Relaxed structures from a DFT study of SiMe3(OEt) adsorbed on bare Cu2O(111)

They can include metastable forms and reference structures, such as a clean host or a free molecule. Learned potentials proposed many of the starting structures, and made any amorphous part.

A slab (C5Cu64H14O33Si), relaxed in r2SCAN+rVV10 with the first 48 atoms held:
117
Lattice="11.9648 0 0 -5.9824 10.3618 0 0 0 33" pbc="T T F"
O 3.5 1.739 5
O 9.482 1.739 5
O 0.509 6.92 5
O 6.491 6.92 5
Cu -1.04 2.603 5.627
Cu 4.942 2.603 5.627
Cu -4.031 7.784 5.627
Cu 1.951 7.784 5.627
Cu 3.378 0.077 5.687
Cu 9.361 0.077 5.687
Cu 2.124 2.662 5.716
Cu 8.107 2.662 5.716
Cu 0.387 5.258 5.687
Cu 6.369 5.258 5.687
Cu -0.867 7.843 5.716
Cu 5.116 7.843 5.716
O 0.505 3.472 6.111
O 6.487 3.472 6.111
O -2.486 8.653 6.111
O 3.496 8.653 6.111
Cu -2.011 4.684 6.224
Cu 3.971 4.684 6.224
Cu -5.002 9.865 6.224
Cu 0.98 9.865 6.224
O -0.15 0.395 7.472
O 5.833 0.395 7.472
O -3.141 5.576 7.472
O 2.841 5.576 7.472
Cu 0.05 3.676 7.914
Cu 6.032 3.676 7.914
Cu -2.941 8.857 7.914
Cu 3.041 8.857 7.914
Cu 1.334 1.229 8.211
Cu 4.325 1.218 8.158
Cu 7.316 1.229 8.211
Cu 10.307 1.218 8.158
Cu -1.658 6.41 8.211
Cu 1.334 6.399 8.158
Cu 4.325 6.41 8.211
Cu 7.316 6.399 8.158
Cu 2.772 3.872 8.253
Cu 8.754 3.872 8.253
Cu -0.219 9.053 8.253
Cu 5.763 9.053 8.253
O 2.842 2.11 8.836
O 8.824 2.11 8.836
O -0.149 7.291 8.836
O 5.833 7.291 8.836
O 5.685 3.788 9.741
O -3.298 8.959 9.735
O 2.894 9.205 9.737
O -0.133 3.816 9.762
Cu -1.707 4.649 10.288
Cu 4.238 4.809 10.303
Cu 1.273 9.906 10.306
Cu 5.686 2.048 10.377
Cu 7.201 4.61 10.418
Cu 1.327 4.791 10.378
Cu -3.295 7.216 10.37
Cu 2.888 7.493 10.441
Cu -1.79 9.796 10.422
Cu -4.704 9.88 10.528
Cu 4.396 10.006 10.502
Cu -0.075 2.138 10.575
Cu 2.855 1.953 10.662
Cu 8.987 2.254 10.667
Cu 5.799 7.172 10.656
Cu 0.012 7.45 10.664
O 5.702 0.309 11.018
O 8.725 5.468 10.99
O 2.778 5.752 11.025
O -0.118 0.441 11.34
Cu -2.09 5.89 12.429
Cu 6.824 0.743 12.475
O 2.918 1.842 12.505
O 9.204 2.548 12.494
O 5.778 7.051 12.484
O 0.248 7.677 12.493
Cu 3.3 4.836 12.598
Cu 2.834 0.019 12.807
Cu 1.576 3.088 12.793
Cu -1.217 3.509 12.826
Cu -4.575 7.936 12.768
Cu 4.432 8.294 12.761
Cu 4.466 2.747 12.946
Cu 7.479 3.049 12.9
Cu 5.746 5.25 12.88
Cu 0.266 5.886 12.932
Cu -1.479 8.177 12.885
Cu 1.728 8.707 12.871
Cu 9.184 0.764 12.957
Cu 0.117 0.031 13.159
O 0.324 4.184 13.506
O -3.09 8.697 13.473
O 3.242 9.428 13.538
O 5.913 3.597 13.597
H -0.189 2.145 14.805
H 2.311 1.714 14.948
H 5.313 7.315 14.967
O 0.172 0.133 15.116
H 7.04 7.551 15.291
C 0.266 1.52 15.577
C 6.036 7.649 15.714
C 1.697 1.922 15.827
H 3.322 9.514 15.833
H 1.74 2.996 16.021
Si 5.714 9.366 16.327
H -0.344 1.625 16.48
H 5.966 6.967 16.568
H 2.127 1.39 16.675
C 3.924 9.634 16.737
H 9.709 0.262 17.154
H 3.593 8.896 17.473
H -4.11 9.519 17.574
C -5.165 9.666 17.814
H 0.699 0.295 18.256
H 6.532 8.935 18.582

A slab (C5Cu64H14O33Si), relaxed in r2SCAN+rVV10 with the first 48 atoms held:
117
Lattice="11.9648 0 0 -5.9824 10.3618 0 0 0 33" pbc="T T F"
O 3.5 1.739 5
O 9.482 1.739 5
O 0.509 6.92 5
O 6.491 6.92 5
Cu -1.04 2.603 5.627
Cu 4.942 2.603 5.627
Cu -4.031 7.784 5.627
Cu 1.951 7.784 5.627
Cu 3.378 0.077 5.687
Cu 9.361 0.077 5.687
Cu 2.124 2.662 5.716
Cu 8.107 2.662 5.716
Cu 0.387 5.258 5.687
Cu 6.369 5.258 5.687
Cu -0.867 7.843 5.716
Cu 5.116 7.843 5.716
O 0.505 3.472 6.111
O 6.487 3.472 6.111
O -2.486 8.653 6.111
O 3.496 8.653 6.111
Cu -2.011 4.684 6.224
Cu 3.971 4.684 6.224
Cu -5.002 9.865 6.224
Cu 0.98 9.865 6.224
O -0.15 0.395 7.472
O 5.833 0.395 7.472
O -3.141 5.576 7.472
O 2.841 5.576 7.472
Cu 0.05 3.676 7.914
Cu 6.032 3.676 7.914
Cu -2.941 8.857 7.914
Cu 3.041 8.857 7.914
Cu 1.334 1.229 8.211
Cu 4.325 1.218 8.158
Cu 7.316 1.229 8.211
Cu 10.307 1.218 8.158
Cu -1.658 6.41 8.211
Cu 1.334 6.399 8.158
Cu 4.325 6.41 8.211
Cu 7.316 6.399 8.158
Cu 2.772 3.872 8.253
Cu 8.754 3.872 8.253
Cu -0.219 9.053 8.253
Cu 5.763 9.053 8.253
O 2.842 2.11 8.836
O 8.824 2.11 8.836
O -0.149 7.291 8.836
O 5.833 7.291 8.836
O 5.693 3.717 9.739
O -0.163 3.949 9.741
O -3.288 8.894 9.738
O 2.834 9.109 9.745
Cu -1.76 4.689 10.328
Cu 4.264 4.752 10.319
Cu -4.707 9.949 10.297
Cu 1.234 9.852 10.315
Cu 5.675 1.981 10.395
Cu 1.334 4.828 10.398
Cu -3.3 7.166 10.411
Cu -1.786 9.714 10.441
Cu 4.327 10.006 10.393
Cu -0.117 2.243 10.456
Cu 7.191 4.541 10.453
Cu 2.874 7.404 10.472
Cu 2.814 1.86 10.664
Cu 9 2.189 10.669
Cu 5.785 7.048 10.657
Cu 0.001 7.37 10.67
O 5.675 0.252 11.063
O -0.163 0.513 11.074
O 8.666 5.442 11.085
O 2.824 5.675 11.099
O 2.783 1.565 12.503
O 9.214 2.321 12.512
O 5.717 6.743 12.48
O 0.178 7.503 12.515
Cu 6.194 9.697 12.509
Cu 6.808 0.466 12.566
Cu 3.237 4.537 12.563
Cu -2.178 5.606 12.612
Cu 4.448 8.039 12.835
Cu 9.193 0.521 12.941
Cu 4.359 2.433 12.933
Cu 1.512 2.848 12.887
Cu 7.464 2.773 12.887
Cu -1.218 3.285 12.884
Cu 5.712 4.922 12.868
Cu 0.215 5.705 12.943
Cu -1.574 7.968 12.87
Cu 1.707 8.478 12.879
Cu -3.302 10.119 12.88
Cu 7.27 7.622 12.99
O 5.852 3.235 13.539
O 0.302 4.01 13.548
O -3.181 8.44 13.544
O 3.239 9.183 13.534
H 8.633 5.067 14.298
H 3.851 6.384 14.665
O 6.948 5.917 15.055
H 4.084 4.726 15.269
C 8.208 5.309 15.3
C 4.12 5.786 15.543
H -2.697 7.162 15.531
H 5.622 8.64 15.669
H 8.071 4.344 15.804
C -2.793 6.205 16.047
H -1.81 5.728 16.094
Si 5.795 6.249 16.223
H 3.347 5.966 16.297
C 5.853 8.075 16.577
H 6.842 8.388 16.92
H -3.132 6.389 17.068
H 5.12 8.36 17.336
H 6.1 4.149 17.499
C 6.116 5.214 17.742
H 7.068 5.437 18.227
H 5.326 5.392 18.475
